Relaxed structures from a DFT study of interstitial O in a stack of monoclinic ZrO2(010) between TiN(001) electrodes with 5.5 more O per nm²

They can include metastable forms and reference structures, such as a clean host or a free molecule. Learned potentials proposed many of the starting structures, and made any amorphous part.

A periodic cell (N60O125Ti60Zr56), relaxed in r2SCAN:
301
Lattice="10.6607 0 0 3.6445 10.1684 0 0.5174 -0.2549 30.6042" pbc="T T T"
Ti 5.888 7.713 0.024
N 11.264 2.229 0.138
N 6.166 9.805 0.119
N 8.938 0.42 0.197
N 4.865 1.3 0.171
N 7.287 3.042 0.208
N 9.602 4.692 0.234
N 5.497 5.577 0.16
N 3.7 8.092 0.225
N 10.253 8.906 0.25
N 3.083 3.871 0.254
N 12.109 6.282 0.316
N 7.852 7.254 0.273
N 0.389 0.06 2.236
Ti 8.995 0.453 2.164
N 6.915 0.907 2.218
Ti 4.845 1.333 2.186
N 2.767 1.741 2.23
Ti 11.345 2.124 2.15
N 9.299 2.575 2.236
Ti 7.254 3.038 2.206
N 5.163 3.451 2.179
N 11.687 4.261 2.216
Ti 9.606 4.69 2.242
N 3.434 5.998 2.243
N 9.936 6.804 2.211
N 5.795 7.702 2.221
Ti 3.693 8.176 2.216
N 8.186 9.379 2.198
Ti 6.085 9.865 2.2
Ti 3.082 3.815 2.27
N 7.547 5.135 2.265
Ti 5.506 5.552 2.255
Ti 11.997 6.427 2.254
Ti 7.882 7.22 2.278
N 12.313 8.518 2.277
Ti 10.282 8.925 2.266
N 4.842 1.321 4.331
Ti 2.769 1.73 4.347
N 11.368 2.164 4.338
N 7.236 3.017 4.343
Ti 5.153 3.437 4.347
Ti 11.694 4.25 4.329
N 5.475 5.571 4.346
Ti 3.411 5.998 4.335
Ti 5.788 7.699 4.332
Ti 8.175 9.387 4.309
N 6.099 9.804 4.334
Ti 0.371 0.076 4.393
N 8.978 0.479 4.364
Ti 6.922 0.902 4.362
Ti 9.305 2.574 4.355
N 3.089 3.863 4.355
N 9.62 4.694 4.358
Ti 7.547 5.121 4.382
N 12.001 6.394 4.361
Ti 9.924 6.813 4.395
N 7.859 7.257 4.368
N 3.717 8.115 4.365
Ti 12.309 8.544 4.411
N 10.239 8.946 4.356
Ti 5.459 5.602 6.449
N 0.363 0.063 6.529
Ti 8.972 0.524 6.493
N 6.908 0.904 6.501
Ti 4.827 1.29 6.465
N 2.779 1.742 6.464
Ti 11.373 2.179 6.512
N 9.309 2.584 6.495
Ti 7.256 3.003 6.45
N 5.173 3.445 6.467
Ti 3.077 3.864 6.463
N 11.691 4.281 6.518
Ti 9.63 4.654 6.468
N 7.545 5.139 6.483
N 3.402 5.993 6.505
Ti 12.02 6.37 6.462
N 9.921 6.812 6.51
Ti 7.834 7.294 6.46
N 5.774 7.698 6.503
Ti 3.718 8.095 6.479
N 12.301 8.539 6.527
Ti 10.204 8.971 6.459
N 8.157 9.376 6.462
Ti 6.104 9.806 6.501
N 4.881 1.399 8.429
N 5.494 5.556 8.439
N 11.982 6.455 8.445
N 11.413 2.15 8.494
N 7.246 3.014 8.531
N 3.148 3.836 8.454
N 9.591 4.667 8.484
N 7.871 7.263 8.532
N 10.197 8.935 8.497
N 5.984 9.814 8.453
N 8.942 0.541 8.619
Ti 5.176 3.459 8.597
N 3.687 8.097 8.603
Ti 6.908 0.95 8.705
Ti 7.486 5.151 8.739
Ti 9.947 6.725 8.654
Ti 12.261 8.486 8.698
Ti 0.334 0.132 8.762
Ti 5.735 7.735 8.818
Ti 3.363 5.987 8.932
Ti 2.905 1.63 9.041
Ti 11.778 4.235 8.986
Ti 9.333 2.684 9.084
Ti 8.288 9.192 9.089
O 3.716 0.392 10.296
O 2.1 5.16 10.349
O 5.1 3.382 10.538
O 10.673 3.558 10.49
O 10.141 6.259 10.525
O 6.103 8.12 10.544
O 10.746 0.536 10.647
O 6.803 0.818 10.612
O 7.475 5.05 10.557
O 4.342 6.099 10.59
O 12.019 8.584 10.588
O 2.47 2.511 10.674
O 8.914 8.622 10.778
O 8.568 2.516 10.957
Zr 8.787 0.278 11.516
Zr 3.545 4.407 11.564
Zr 9.143 4.657 11.582
Zr 6.422 2.513 11.876
Zr 11.542 2.159 11.973
Zr 10.581 7.612 11.985
Zr 7.827 9.813 12.023
Zr 5.227 7.215 12.14
O 4.903 1.308 12.841
O 3.648 6.07 12.935
O 9.09 6.286 12.854
O 10.059 1.098 13.007
O 2.186 0.944 13.087
O 2.266 3.571 13.067
O 10.342 3.634 13.106
O 4.991 3.706 13.122
O 7.672 3.719 13.105
O 4.139 8.594 13.14
O 12.039 8.89 13.053
O 7.477 1.125 13.152
O 6.723 8.594 13.179
O 11.631 6.338 13.297
O 9.384 8.832 13.25
O 6.385 6.167 13.391
Zr 13.292 7.414 14.083
Zr 3.583 2.304 14.156
Zr 8.92 2.347 14.191
Zr 8.023 7.31 14.239
Zr 6.211 4.555 14.633
Zr 11.561 4.652 14.582
Zr 5.326 9.634 14.574
Zr 10.725 9.723 14.641
O 3.417 0.583 15.28
O 8.702 0.67 15.408
O 2.513 5.733 15.362
O 7.869 5.674 15.42
O 2.125 3.212 15.675
O 4.769 3.21 15.665
O 7.453 3.181 15.723
O 10.135 3.26 15.667
O 3.883 8.314 15.666
O 6.546 8.302 15.736
O 9.234 8.3 15.721
O 11.89 8.329 15.69
O 0.754 0.646 15.961
O 6.045 0.655 15.989
O 5.222 5.695 16.035
O 10.548 5.729 16.003
Zr 3.522 4.624 16.751
Zr 8.887 4.597 16.807
Zr 7.999 9.691 16.768
Zr 13.354 9.695 16.763
Zr 6.16 2.324 17.221
Zr 11.51 2.328 17.192
Zr 5.294 7.406 17.212
Zr 10.636 7.418 17.209
O 4.438 1.244 17.911
O 9.802 1.25 17.919
O 3.58 6.33 17.916
O 8.937 6.324 17.94
O 2.265 3.714 18.241
O 12.079 8.798 18.24
O 4.934 3.717 18.316
O 7.601 3.711 18.27
O 10.277 3.716 18.316
O 4.082 8.809 18.318
O 6.747 8.797 18.262
O 9.41 8.809 18.328
O 1.783 1.237 18.636
O 7.11 1.233 18.647
O 6.245 6.33 18.669
O 11.579 6.329 18.665
Zr 3.491 2.328 19.366
Zr 8.832 2.314 19.372
Zr 7.972 7.413 19.377
Zr 13.302 7.414 19.371
Zr 6.198 4.612 19.817
Zr 11.531 4.616 19.814
Zr 5.35 9.698 19.816
Zr 10.678 9.689 19.816
O 3.433 0.603 20.509
O 8.761 0.598 20.509
O 2.604 5.681 20.502
O 7.926 5.684 20.51
O 10.085 3.225 20.85
O 2.095 3.22 20.923
O 4.756 3.22 20.855
O 7.427 3.215 20.926
O 3.912 8.298 20.857
O 6.572 8.303 20.932
O 9.24 8.297 20.866
O 11.903 8.295 20.916
O 0.752 0.614 21.249
O 6.091 0.602 21.259
O 5.268 5.678 21.297
O 10.595 5.686 21.286
Zr 3.526 4.605 21.981
Zr 8.861 4.608 21.982
Zr 8.007 9.69 21.983
Zr 13.346 9.689 21.977
Zr 6.145 2.336 22.403
Zr 11.469 2.349 22.412
Zr 5.293 7.413 22.423
Zr 10.622 7.417 22.417
O 4.434 1.244 23.114
O 9.76 1.243 23.129
O 3.548 6.33 23.116
O 8.877 6.342 23.119
O 12.053 8.797 23.446
O 2.249 3.744 23.481
O 4.922 3.719 23.53
O 7.585 3.738 23.472
O 10.253 3.737 23.517
O 4.056 8.797 23.503
O 6.725 8.789 23.474
O 9.388 8.803 23.513
O 1.78 1.253 23.801
O 7.106 1.263 23.829
O 6.19 6.337 23.928
O 11.542 6.324 23.901
Zr 3.477 2.337 24.562
Zr 8.827 2.354 24.572
Zr 7.928 7.382 24.59
Zr 13.248 7.376 24.575
Zr 6.197 4.589 25.049
Zr 5.299 9.732 24.99
Zr 10.621 9.736 24.979
Zr 11.541 4.631 25.089
O 3.343 0.635 25.7
O 8.642 0.688 25.781
O 7.874 5.708 25.79
O 2.565 5.706 25.855
O 10.154 3.249 26.026
O 3.812 8.323 26.016
O 9.138 8.322 26.048
O 2.14 3.194 26.142
O 4.769 3.175 26.071
O 7.448 3.194 26.12
O 11.813 8.347 26.066
O 6.46 8.38 26.211
O 11.275 0.688 26.307
O 5.926 0.599 26.391
O 5.168 5.617 26.49
O 10.53 5.776 26.512
Zr 13.293 9.723 27.143
Zr 8.926 4.556 27.219
Zr 7.921 9.717 27.172
Zr 3.551 4.442 27.305
Zr 5.086 7.355 27.51
Zr 6.182 2.301 27.587
Zr 11.562 2.255 27.639
Zr 10.528 7.572 27.568
O 4.42 1.135 28.403
O 4.036 8.835 28.513
O 12.032 8.9 28.515
O 10.037 3.297 28.569
O 7.423 4.103 28.567
O 2.057 0.737 28.677
O 10.217 0.977 28.69
O 7.38 1.169 28.728
O 4.994 3.52 28.723
O 2.064 3.751 28.677
O 3.837 6.033 28.689
O 9.116 8.767 28.685
O 9.169 5.908 28.799
O 6.534 7.504 28.809
O 11.494 6.705 29.074
Ti 0.694 -0.159 29.958
Ti 3.354 1.198 30.035
Ti 8.006 4.884 30.149
Ti 9.829 2.37 30.233
Ti 12.518 8.151 30.17
Ti 7.409 0.794 30.465
Ti 10.338 6.357 30.502
Ti 5.525 3.347 30.578
Ti 12.365 3.974 30.57
Ti 3.93 5.901 30.589
Ti 8.823 9.03 30.556

A periodic cell (N60O125Ti60Zr56), relaxed in r2SCAN:
301
Lattice="10.6607 0 0 3.6445 10.1684 0 0.5174 -0.2549 30.6042" pbc="T T T"
Ti 5.754 7.727 0.038
N 11.386 2.211 0.098
Ti 9.919 6.759 0.08
N 6.106 9.878 0.133
N 8.944 0.38 0.174
N 4.807 1.32 0.176
N 7.157 3.059 0.158
N 3.086 3.893 0.205
N 9.476 4.697 0.244
N 5.396 5.638 0.219
N 11.959 6.398 0.163
N 3.669 8.116 0.218
N 10.223 8.931 0.234
N 7.826 7.284 0.267
Ti 8.988 0.523 2.135
Ti 11.322 2.175 2.139
N 0.356 0.087 2.236
N 6.879 0.92 2.2
Ti 4.775 1.367 2.19
Ti 7.207 3.019 2.191
N 5.117 3.473 2.198
Ti 3.026 3.842 2.187
N 11.632 4.28 2.175
Ti 9.58 4.64 2.199
N 3.352 6.012 2.205
Ti 11.962 6.383 2.24
N 9.893 6.828 2.239
N 5.742 7.732 2.224
Ti 3.658 8.184 2.237
N 12.273 8.541 2.221
N 8.133 9.397 2.191
Ti 6.037 9.902 2.161
N 2.728 1.773 2.251
N 9.264 2.587 2.266
N 7.486 5.162 2.251
Ti 5.406 5.577 2.279
Ti 7.822 7.276 2.303
Ti 10.24 8.982 2.276
N 4.803 1.346 4.328
N 11.331 2.187 4.332
N 7.192 3.037 4.329
Ti 5.114 3.458 4.349
N 3.045 3.88 4.334
Ti 11.651 4.275 4.34
N 9.579 4.712 4.348
Ti 3.35 6.007 4.324
N 11.957 6.414 4.338
Ti 5.738 7.732 4.335
Ti 8.127 9.412 4.308
N 6.057 9.832 4.337
Ti 0.341 0.098 4.385
N 8.944 0.499 4.353
Ti 6.882 0.923 4.35
Ti 2.732 1.76 4.352
Ti 9.264 2.602 4.36
Ti 7.508 5.138 4.357
N 5.432 5.593 4.35
Ti 9.898 6.821 4.355
N 7.816 7.278 4.371
N 3.673 8.137 4.358
Ti 12.273 8.562 4.374
N 10.199 8.966 4.353
Ti 7.22 3.026 6.44
Ti 5.417 5.624 6.438
Ti 11.979 6.393 6.435
Ti 7.802 7.311 6.447
Ti 10.172 8.988 6.447
N 0.325 0.085 6.517
Ti 8.931 0.542 6.491
N 6.873 0.923 6.494
Ti 4.792 1.307 6.457
N 2.743 1.764 6.46
Ti 11.338 2.204 6.502
N 9.272 2.604 6.498
N 5.133 3.469 6.461
Ti 3.045 3.895 6.467
N 11.653 4.301 6.511
Ti 9.587 4.681 6.466
N 7.511 5.157 6.472
N 3.364 6.011 6.497
N 9.884 6.83 6.498
N 5.736 7.72 6.503
Ti 3.679 8.117 6.461
N 12.263 8.563 6.507
N 8.12 9.397 6.461
Ti 6.072 9.819 6.508
N 4.851 1.423 8.426
N 3.113 3.855 8.447
N 5.463 5.577 8.436
N 11.949 6.472 8.433
N 11.379 2.17 8.488
N 7.212 3.033 8.525
N 9.559 4.688 8.48
N 7.844 7.274 8.526
N 10.166 8.948 8.486
N 5.942 9.84 8.451
N 8.91 0.559 8.607
Ti 5.148 3.483 8.587
N 3.651 8.116 8.592
Ti 6.871 0.976 8.704
Ti 7.454 5.174 8.741
Ti 9.922 6.739 8.661
Ti 12.233 8.502 8.691
Ti 0.305 0.156 8.756
Ti 5.692 7.742 8.808
Ti 3.326 6.007 8.927
Ti 2.881 1.641 9.037
Ti 11.746 4.254 8.978
Ti 9.305 2.701 9.069
Ti 8.263 9.189 9.087
O 3.696 0.393 10.289
O 2.079 5.172 10.346
O 5.083 3.407 10.536
O 10.652 3.57 10.486
O 10.131 6.27 10.521
O 6.085 8.13 10.53
O 10.723 0.552 10.639
O 6.775 0.835 10.609
O 7.457 5.069 10.558
O 4.312 6.131 10.586
O 11.996 8.604 10.577
O 2.458 2.518 10.671
O 8.904 8.625 10.773
O 8.543 2.532 10.949
Zr 8.772 0.299 11.511
Zr 3.534 4.431 11.56
Zr 9.131 4.667 11.578
Zr 6.412 2.537 11.869
Zr 11.538 2.174 11.971
Zr 10.584 7.62 11.986
Zr 7.836 9.831 12.015
Zr 5.231 7.23 12.136
O 4.901 1.328 12.834
O 3.655 6.084 12.937
O 9.094 6.298 12.852
O 10.051 1.114 12.997
O 12.047 8.902 13.047
O 2.181 0.964 13.095
O 2.265 3.588 13.065
O 4.991 3.726 13.121
O 7.673 3.735 13.103
O 10.341 3.65 13.104
O 4.149 8.607 13.143
O 7.474 1.142 13.151
O 6.732 8.611 13.171
O 9.394 8.846 13.246
O 11.638 6.352 13.299
O 6.391 6.186 13.393
Zr 13.303 7.429 14.085
Zr 3.589 2.322 14.156
Zr 8.924 2.362 14.19
Zr 8.032 7.326 14.238
Zr 6.222 4.569 14.63
Zr 11.573 4.662 14.58
Zr 5.342 9.645 14.575
Zr 10.739 9.733 14.639
O 3.436 0.596 15.279
O 8.719 0.681 15.406
O 2.526 5.745 15.364
O 7.886 5.687 15.419
O 2.14 3.225 15.674
O 4.785 3.222 15.665
O 7.467 3.195 15.723
O 10.151 3.27 15.666
O 3.901 8.326 15.669
O 6.566 8.315 15.736
O 9.254 8.312 15.719
O 11.909 8.342 15.691
O 0.772 0.659 15.961
O 6.064 0.668 15.988
O 5.24 5.709 16.035
O 10.567 5.741 16.004
Zr 3.543 4.638 16.75
Zr 8.908 4.61 16.805
Zr 8.022 9.703 16.767
Zr 13.376 9.709 16.763
Zr 6.185 2.333 17.223
Zr 11.534 2.338 17.195
Zr 5.32 7.417 17.216
Zr 10.663 7.427 17.212
O 4.469 1.251 17.917
O 9.831 1.259 17.925
O 3.609 6.34 17.923
O 8.967 6.333 17.943
O 2.294 3.724 18.241
O 12.109 8.809 18.244
O 4.962 3.727 18.316
O 7.63 3.721 18.271
O 10.305 3.726 18.321
O 4.111 8.82 18.323
O 6.776 8.808 18.265
O 9.44 8.819 18.33
O 1.816 1.245 18.635
O 7.144 1.243 18.647
O 6.28 6.338 18.666
O 11.611 6.341 18.667
Zr 3.522 2.339 19.369
Zr 8.865 2.329 19.378
Zr 8.004 7.423 19.38
Zr 13.335 7.429 19.377
Zr 6.233 4.619 19.815
Zr 11.565 4.625 19.816
Zr 5.382 9.709 19.821
Zr 10.712 9.699 19.817
O 3.461 0.619 20.526
O 8.789 0.618 20.529
O 2.636 5.698 20.511
O 7.96 5.698 20.521
O 2.131 3.23 20.915
O 4.797 3.225 20.854
O 7.465 3.229 20.925
O 10.121 3.235 20.862
O 3.948 8.313 20.866
O 6.609 8.314 20.934
O 9.277 8.305 20.869
O 11.941 8.312 20.921
O 0.776 0.632 21.245
O 6.127 0.612 21.256
O 5.302 5.693 21.285
O 10.634 5.697 21.288
Zr 3.571 4.613 21.976
Zr 8.903 4.621 21.99
Zr 8.049 9.695 21.983
Zr 13.387 9.71 21.984
Zr 6.208 2.342 22.407
Zr 11.517 2.358 22.424
Zr 5.347 7.412 22.428
Zr 10.672 7.423 22.422
O 4.521 1.226 23.148
O 3.619 6.323 23.142
O 8.944 6.346 23.141
O 9.83 1.237 23.187
O 2.306 3.743 23.462
O 4.982 3.724 23.508
O 7.652 3.737 23.474
O 10.309 3.744 23.54
O 4.1 8.786 23.512
O 6.78 8.799 23.482
O 9.44 8.805 23.517
O 12.106 8.81 23.459
O 1.856 1.238 23.768
O 7.196 1.271 23.824
O 6.276 6.343 23.908
O 11.618 6.337 23.889
Zr 3.537 2.341 24.54
Zr 8.895 2.372 24.624
Zr 7.988 7.392 24.609
Zr 13.306 7.382 24.582
Zr 6.252 4.595 25.042
Zr 5.33 9.721 24.982
Zr 10.668 9.755 24.963
Zr 11.571 4.652 25.096
O 3.291 0.7 25.763
O 7.938 5.738 25.824
O 8.585 0.775 25.931
O 2.618 5.708 25.881
O 4.855 3.171 26.042
O 2.2 3.235 26.072
O 7.494 3.295 26.094
O 10.228 3.254 26.078
O 3.825 8.318 26.051
O 9.187 8.358 26.072
O 11.874 8.428 26.081
O 11.217 0.645 26.238
O 6.486 8.393 26.213
O 5.91 0.61 26.329
O 10.542 5.844 26.435
O 5.236 5.652 26.458
Zr 3.689 4.411 27.217
Zr 13.291 9.707 27.222
Zr 7.905 9.775 27.204
Zr 9.007 4.629 27.253
Zr 11.779 2.157 27.536
Zr 5.091 7.371 27.524
Zr 6.516 2.112 27.592
Zr 10.556 7.666 27.572
O 8.484 2.83 28.267
O 4.535 1.24 28.365
O 4.118 8.939 28.509
O 2.194 0.637 28.584
O 10.29 1.078 28.626
O 2.571 3.306 28.625
O 12.262 8.357 28.613
O 5.552 3.533 28.702
O 10.823 3.601 28.703
O 3.887 5.952 28.664
O 9.04 8.764 28.675
O 7.361 0.645 28.768
O 7.89 5.221 28.8
O 6.484 7.612 28.85
O 10.295 6.261 28.89
Ti 9.492 2.544 29.744
Ti 3.424 1.405 29.932
Ti 0.857 -0.087 29.967
Ti 12.154 3.802 30.274
Ti 5.602 3.39 30.539
Ti 12.731 8.311 30.463
Ti 7.323 0.616 30.555
Ti 7.969 5.045 30.552
Ti 3.823 5.844 30.566
Ti 8.718 9 30.559

A periodic cell (N60O125Ti60Zr56), relaxed in r2SCAN:
301
Lattice="10.6607 0 0 3.6445 10.1684 0 0.5174 -0.2549 30.6042" pbc="T T T"
Ti 5.893 7.798 0.006
N 5.548 5.683 0.107
Ti 9.994 6.762 0.091
N 6.221 9.915 0.105
N 9.011 0.467 0.229
N 4.942 1.377 0.155
N 11.256 2.395 0.161
N 7.318 3.06 0.212
N 3.102 4.085 0.235
N 7.936 7.321 0.246
N 3.764 8.217 0.204
N 9.576 4.794 0.264
N 12.113 6.48 0.286
N 10.302 9.003 0.252
Ti 11.395 2.235 2.11
N 5.203 3.539 2.147
N 0.443 0.161 2.246
Ti 9.053 0.554 2.213
N 6.955 0.98 2.229
Ti 4.881 1.436 2.151
N 2.811 1.846 2.212
N 9.333 2.661 2.242
Ti 7.263 3.108 2.199
Ti 3.138 3.911 2.192
N 11.719 4.367 2.22
Ti 9.62 4.753 2.249
Ti 5.546 5.623 2.24
N 3.469 6.095 2.225
N 5.839 7.787 2.191
Ti 3.769 8.264 2.223
N 8.224 9.459 2.195
Ti 6.138 9.959 2.184
N 7.575 5.215 2.27
Ti 12.061 6.493 2.285
N 9.98 6.893 2.257
Ti 7.9 7.31 2.28
N 12.358 8.611 2.252
Ti 10.292 9.051 2.287
N 4.877 1.406 4.318
Ti 2.814 1.819 4.342
N 11.408 2.25 4.336
N 7.27 3.097 4.341
N 3.129 3.946 4.332
Ti 11.739 4.331 4.334
N 5.514 5.648 4.333
Ti 3.452 6.069 4.326
Ti 5.828 7.786 4.321
Ti 8.206 9.474 4.314
N 6.141 9.89 4.327
Ti 0.425 0.162 4.387
N 9.019 0.562 4.367
Ti 6.948 0.988 4.364
Ti 9.342 2.665 4.359
Ti 5.189 3.516 4.362
N 9.658 4.774 4.364
Ti 7.577 5.196 4.379
N 12.041 6.474 4.365
Ti 9.968 6.889 4.377
N 7.895 7.337 4.365
N 3.76 8.198 4.36
Ti 12.355 8.619 4.392
N 10.278 9.028 4.361
Ti 7.288 3.078 6.449
Ti 5.49 5.681 6.445
N 0.401 0.137 6.523
Ti 9.012 0.594 6.483
N 6.944 0.977 6.499
Ti 4.86 1.366 6.459
N 2.814 1.82 6.457
Ti 11.411 2.256 6.52
N 9.346 2.656 6.497
N 5.205 3.519 6.466
Ti 3.117 3.939 6.471
N 11.727 4.352 6.514
Ti 9.663 4.729 6.471
N 7.581 5.214 6.48
N 3.438 6.064 6.499
Ti 12.059 6.448 6.451
N 9.954 6.886 6.512
Ti 7.87 7.367 6.457
N 5.81 7.771 6.495
Ti 3.756 8.166 6.471
N 12.339 8.611 6.519
Ti 10.242 9.037 6.452
N 8.194 9.45 6.462
Ti 6.136 9.877 6.491
N 4.912 1.46 8.426
N 5.527 5.625 8.435
N 12.012 6.516 8.445
N 11.448 2.209 8.495
N 7.278 3.078 8.528
N 3.178 3.908 8.46
N 9.625 4.729 8.481
N 7.9 7.333 8.526
N 10.236 8.998 8.488
N 6.023 9.877 8.453
N 8.975 0.602 8.613
Ti 5.213 3.522 8.591
N 3.722 8.16 8.598
Ti 6.944 1.01 8.693
Ti 7.518 5.221 8.739
Ti 9.982 6.79 8.67
Ti 12.297 8.543 8.695
Ti 0.365 0.192 8.758
Ti 5.77 7.81 8.822
Ti 3.392 6.037 8.939
Ti 2.943 1.678 9.049
Ti 11.788 4.302 8.99
Ti 9.356 2.731 9.08
Ti 8.331 9.264 9.072
O 3.762 0.437 10.296
O 2.106 5.2 10.358
O 5.131 3.417 10.539
O 10.688 3.59 10.491
O 7.501 5.119 10.549
O 10.162 6.28 10.523
O 10.764 0.568 10.642
O 6.827 0.845 10.596
O 4.356 6.112 10.591
O 6.11 8.167 10.563
O 12.039 8.611 10.581
O 2.496 2.538 10.69
O 8.943 8.649 10.764
O 8.581 2.546 10.952
Zr 8.793 0.291 11.511
Zr 3.545 4.404 11.559
Zr 9.146 4.659 11.584
Zr 6.408 2.498 11.886
Zr 11.544 2.166 11.973
Zr 10.587 7.616 11.993
Zr 7.813 9.785 12.012
Zr 5.232 7.21 12.144
O 4.893 1.28 12.837
O 3.65 6.056 12.933
O 9.09 6.284 12.852
O 10.059 1.094 13.004
O 2.173 0.929 13.087
O 7.475 1.107 13.147
O 2.263 3.563 13.071
O 10.335 3.625 13.111
O 4.977 3.681 13.126
O 7.662 3.705 13.102
O 4.133 8.578 13.143
O 12.04 8.875 13.052
O 6.718 8.572 13.188
O 11.625 6.322 13.302
O 9.373 8.819 13.252
O 6.375 6.145 13.395
Zr 13.287 7.387 14.084
Zr 3.573 2.275 14.152
Zr 8.911 2.327 14.192
Zr 8.014 7.283 14.245
Zr 6.199 4.528 14.636
Zr 11.555 4.627 14.587
Zr 5.318 9.609 14.579
Zr 10.719 9.697 14.643
O 3.407 0.55 15.281
O 8.697 0.638 15.404
O 7.863 5.637 15.418
O 2.509 5.699 15.363
O 7.437 3.145 15.721
O 2.109 3.176 15.677
O 4.758 3.17 15.667
O 10.124 3.222 15.672
O 3.872 8.277 15.669
O 6.532 8.267 15.741
O 9.223 8.261 15.724
O 11.876 8.297 15.692
O 0.74 0.606 15.969
O 6.032 0.614 15.993
O 5.208 5.654 16.04
O 10.536 5.689 16.009
Zr 8.868 4.55 16.813
Zr 3.506 4.575 16.755
Zr 7.982 9.645 16.772
Zr 13.336 9.649 16.767
Zr 6.142 2.279 17.224
Zr 11.492 2.285 17.196
Zr 5.276 7.363 17.216
Zr 10.618 7.374 17.212
O 4.418 1.194 17.913
O 9.782 1.198 17.922
O 3.559 6.278 17.921
O 8.917 6.273 17.941
O 2.245 3.658 18.245
O 12.059 8.74 18.244
O 4.909 3.664 18.321
O 7.579 3.653 18.269
O 10.251 3.663 18.322
O 6.726 8.741 18.264
O 4.057 8.755 18.325
O 9.386 8.756 18.331
O 1.756 1.181 18.643
O 7.084 1.172 18.65
O 6.218 6.271 18.671
O 11.552 6.273 18.672
Zr 8.803 2.248 19.375
Zr 3.466 2.263 19.372
Zr 7.943 7.347 19.38
Zr 13.274 7.348 19.375
Zr 6.165 4.551 19.826
Zr 11.504 4.553 19.819
Zr 5.325 9.638 19.822
Zr 10.651 9.625 19.821
O 3.407 0.534 20.513
O 8.737 0.527 20.514
O 2.572 5.615 20.511
O 7.897 5.609 20.51
O 4.724 3.145 20.863
O 7.39 3.139 20.925
O 10.057 3.143 20.857
O 2.062 3.15 20.927
O 3.878 8.227 20.867
O 6.537 8.23 20.928
O 9.21 8.219 20.868
O 11.87 8.227 20.926
O 0.729 0.536 21.266
O 6.056 0.524 21.261
O 5.221 5.608 21.296
O 10.565 5.602 21.295
Zr 3.485 4.525 21.994
Zr 8.82 4.513 21.984
Zr 7.97 9.602 21.989
Zr 13.313 9.608 21.985
Zr 6.108 2.247 22.408
Zr 11.441 2.275 22.42
Zr 5.249 7.343 22.427
Zr 10.589 7.332 22.419
O 4.398 1.149 23.131
O 9.733 1.156 23.131
O 3.503 6.246 23.14
O 8.842 6.246 23.103
O 2.209 3.648 23.486
O 4.867 3.619 23.53
O 7.537 3.627 23.47
O 10.207 3.649 23.525
O 4.015 8.714 23.532
O 6.685 8.694 23.463
O 9.35 8.707 23.516
O 12.027 8.704 23.463
O 7.074 1.147 23.825
O 1.738 1.162 23.825
O 6.142 6.227 23.892
O 11.492 6.255 23.928
Zr 3.43 2.223 24.584
Zr 8.782 2.232 24.573
Zr 7.875 7.262 24.564
Zr 13.217 7.301 24.602
Zr 6.12 4.487 25.037
Zr 10.603 9.623 24.986
Zr 5.245 9.66 25.026
Zr 11.452 4.551 25.097
O 3.306 0.512 25.747
O 7.794 5.559 25.729
O 8.623 0.574 25.795
O 13.133 5.648 25.889
O 10.073 3.118 26.035
O 9.123 8.139 26.041
O 7.356 3.047 26.117
O 2.087 3.132 26.138
O 4.712 3.081 26.081
O 3.774 8.241 26.071
O 6.436 8.229 26.137
O 11.801 8.278 26.137
O 11.235 0.622 26.343
O 5.876 0.451 26.359
O 5.117 5.554 26.474
O 10.376 5.612 26.491
Zr 7.907 9.468 27.145
Zr 8.703 4.371 27.206
Zr 13.264 9.658 27.241
Zr 3.506 4.399 27.28
Zr 5.084 7.316 27.532
Zr 6.107 2.119 27.61
Zr 11.468 2.27 27.623
Zr 10.552 7.378 27.554
O 4.485 0.847 28.423
O 4.241 8.974 28.448
O 9.929 3.34 28.608
O 1.961 3.833 28.64
O 7.134 3.784 28.646
O 8.562 5.826 28.584
O 9.238 8.637 28.64
O 7.413 0.942 28.692
O 2.068 0.957 28.707
O 10.19 0.994 28.702
O 4.748 3.276 28.705
O 3.886 6.004 28.687
O 12.327 8.471 28.678
O 6.574 7.742 28.767
O 11.047 6.24 29.02
Ti 0.805 -0.044 29.901
Ti 3.508 1.243 29.988
Ti 8.08 5.014 30.125
Ti 9.809 2.476 30.296
Ti 5.72 3.486 30.355
Ti 7.454 0.781 30.468
Ti 12.356 4.092 30.484
Ti 12.772 8.373 30.482
Ti 8.911 9.012 30.468
Ti 3.928 5.949 30.593
